Relaxed structures: P-3m1 SiTe2(0001) on I4/mcm Co2B(101)

8 cells of SiTe2(0001) on 6 of Co2B(101), with [1-100] along [10-1]; the film is strained by −1.0% and −2.7% in the plane and +2.1% along its normal. The learned potential PET-MAD placed the film on the substrate, for up to three pairs of terminations. DFT then relaxed up to 6 Å on each side of the interface, with the rest of the substrate held and the rest of the film rigid, and the same atoms of each slab alone.

The interface (42 B, 84 Co, 16 Si and 32 Te atoms), relaxed in r2SCAN+rVV10:
174
Lattice="5.1771 3.9182 0 -8.8962 11.7545 0 0 0 35.84" pbc="T T F"
Co -1.991 3.618 6.894
Co 2.08 3.617 6.894
Co -4.956 7.536 6.894
Co -0.885 7.536 6.894
Co -7.922 11.454 6.894
Co -3.851 11.454 6.894
B 2.011 1.522 7.156
B -0.954 5.44 7.156
B 3.117 5.44 7.156
B -3.92 9.358 7.156
B 0.151 9.358 7.156
B -2.814 13.276 7.156
Co -0.025 2.024 7.418
Co -2.99 5.943 7.418
Co 1.081 5.943 7.418
Co -5.955 9.861 7.418
Co -1.884 9.861 7.418
Co -4.85 13.779 7.418
Co -0.025 4.101 8.5
Co 4.046 4.101 8.5
Co -2.99 8.019 8.5
Co 1.081 8.019 8.5
Co -5.955 11.937 8.5
Co -1.884 11.937 8.5
B 0.905 0.685 8.761
B -2.06 4.603 8.761
B 2.011 4.603 8.761
B -5.026 8.521 8.761
B -0.955 8.521 8.761
B -3.92 12.44 8.761
Co 1.942 2.508 9.023
Co -1.024 6.426 9.023
Co 3.047 6.426 9.023
Co -3.989 10.344 9.023
Co 0.082 10.344 9.023
Co -2.883 14.262 9.023
Co -0.131 1.944 10.105
Co -3.097 5.862 10.105
Co 0.974 5.862 10.105
Co -6.062 9.78 10.105
Co -1.991 9.78 10.105
Co -4.956 13.698 10.105
B 0.905 3.766 10.367
B 4.976 3.766 10.367
B -2.06 7.684 10.367
B 2.011 7.684 10.367
B -5.026 11.602 10.367
B -0.954 11.602 10.367
Co -1.131 4.269 10.629
Co 2.941 4.269 10.629
Co -4.096 8.187 10.629
Co -0.025 8.187 10.629
Co -7.061 12.105 10.629
Co -2.99 12.105 10.629
Co 1.835 2.427 11.711
Co -1.131 6.345 11.711
Co 2.941 6.345 11.711
Co -4.096 10.263 11.711
Co -0.025 10.263 11.711
Co -2.99 14.181 11.711
B -0.201 2.929 11.973
B 3.87 2.929 11.973
B -3.166 6.847 11.973
B 0.905 6.847 11.973
B -6.132 10.766 11.973
B -2.06 10.766 11.973
Co -0.27 0.834 12.235
Co -3.235 4.752 12.235
Co 0.836 4.752 12.235
Co -6.201 8.67 12.235
Co -2.13 8.67 12.235
Co -5.095 12.588 12.235
Co -1.235 4.188 13.312
Co 2.839 4.193 13.31
Co -4.204 8.104 13.324
Co -0.135 8.102 13.323
Co -7.16 12.024 13.325
Co -3.093 12.026 13.326
B -4.265 6.01 13.543
B -6.113 13.851 13.549
B -1.296 2.101 13.553
B -0.198 6.014 13.552
B -7.226 9.934 13.561
B -3.16 9.934 13.552
Co 0.751 2.593 13.84
Co -2.248 6.49 13.843
Co 1.836 6.512 13.837
Co -5.2 10.415 13.844
Co -1.138 10.404 13.845
Co -4.084 14.337 13.844
Co -0.355 0.75 14.871
Co -3.394 4.659 14.934
Co 0.728 4.666 14.903
Co -6.329 8.579 14.908
Co -2.295 8.575 14.911
Co -5.203 12.504 14.909
B -1.334 5.15 15.227
B 2.761 5.177 15.221
B -0.247 9.043 15.272
B -4.294 9.053 15.287
B -7.242 12.994 15.258
B -3.177 12.989 15.29
Co -1.35 3.063 15.42
Co 2.725 3.068 15.41
Co -4.357 6.946 15.423
Co -0.285 6.957 15.433
Co -3.241 10.899 15.441
Co -7.316 10.897 15.46
Co -2.373 6.379 16.511
Co 1.745 6.464 16.524
Co -1.267 10.319 16.487
Co -5.312 10.36 16.512
Co 0.671 2.558 16.581
B 1.718 4.427 16.648
B -5.357 8.204 16.627
B -1.341 8.21 16.627
Co -4.199 14.268 16.593
B -2.383 4.345 16.651
B -8.297 12.206 16.673
B -4.244 12.162 16.681
Co -0.384 4.828 17.029
Co 3.789 4.915 16.984
Co -2.174 12.605 17.107
Co -6.272 12.674 17.053
Co -3.355 8.581 17.177
Co 0.624 8.623 17.172
Te 2.773 3.131 18.34
Te -0.937 2.874 18.591
Te 0.538 6.503 18.725
Te -3.183 6.12 18.824
Te -5.249 9.188 18.81
Te -1.603 9.535 18.818
Te -3.65 12.596 19.141
Te -7.334 11.84 19.193
Si -2.823 3.861 20.572
Si -1.348 7.337 20.6
Si 0.943 4.324 20.729
Si -0.501 0.991 20.842
Si -5.055 6.941 20.753
Si -3.497 10.396 20.905
Si -5.822 13.167 21.018
Si -7.255 9.799 21.085
Te -1.109 5.173 22.097
Te 0.395 8.619 22.113
Te 2.537 5.728 22.256
Te -3.261 8.124 22.253
Te 1.075 2.297 22.447
Te -5.446 11.088 22.542
Te -1.749 11.534 22.515
Te -4.075 14.575 22.491
Te -0.84 3.069 25.866
Te 2.86 3.558 25.866
Te -3.064 6.007 25.866
Te 0.636 6.497 25.866
Te -5.288 8.946 25.866
Te -1.588 9.436 25.866
Te -7.512 11.885 25.866
Te -3.812 12.374 25.866
Si -0.605 0.947 27.517
Si -2.829 3.885 27.517
Si 0.872 4.375 27.517
Si -5.053 6.824 27.517
Si -1.352 7.314 27.517
Si -7.277 9.763 27.517
Si -3.576 10.252 27.517
Si -5.8 13.191 27.517
Te 1.117 2.245 29.15
Te -1.107 5.183 29.15
Te 2.594 5.673 29.15
Te -3.331 8.122 29.15
Te 0.37 8.612 29.15
Te -5.555 11.061 29.15
Te -1.854 11.55 29.15
Te -4.078 14.489 29.15

The strained slab of P-3m1 SiTe2(0001) alone (16 Si and 32 Te atoms), relaxed in r2SCAN+rVV10:
48
Lattice="5.1771 3.9182 0 -8.8962 11.7545 0 0 0 23.04" pbc="T T F"
Te -0.831 3.048 6.454
Te 2.871 3.536 6.454
Te -3.055 5.985 6.452
Te 0.644 6.476 6.453
Te -5.278 8.924 6.454
Te -1.578 9.414 6.454
Te -7.502 11.864 6.455
Te -3.802 12.354 6.453
Si -0.568 0.935 8.081
Si -2.793 3.874 8.08
Si 0.91 4.364 8.081
Si -5.015 6.811 8.08
Si -1.317 7.301 8.08
Si -7.24 9.751 8.081
Si -3.54 10.242 8.081
Si -5.762 13.179 8.081
Te 1.178 2.253 9.706
Te -1.048 5.192 9.706
Te 2.654 5.683 9.707
Te -3.272 8.132 9.706
Te 0.427 8.62 9.705
Te -5.496 11.071 9.708
Te -1.794 11.559 9.706
Te -4.019 14.499 9.707
Te -0.826 3.045 13.206
Te 2.874 3.535 13.206
Te -3.05 5.984 13.206
Te 0.65 6.474 13.206
Te -5.275 8.922 13.206
Te -1.574 9.412 13.206
Te -7.499 11.861 13.206
Te -3.798 12.351 13.206
Si -0.591 0.923 14.857
Si -2.815 3.862 14.857
Si 0.886 4.352 14.857
Si -5.039 6.801 14.857
Si -1.338 7.29 14.857
Si -7.263 9.739 14.857
Si -3.562 10.229 14.857
Si -5.786 13.168 14.857
Te 1.131 2.221 16.49
Te -1.093 5.16 16.49
Te 2.608 5.65 16.49
Te -3.317 8.099 16.49
Te 0.384 8.588 16.49
Te -5.541 11.037 16.49
Te -1.84 11.527 16.49
Te -4.064 14.466 16.49
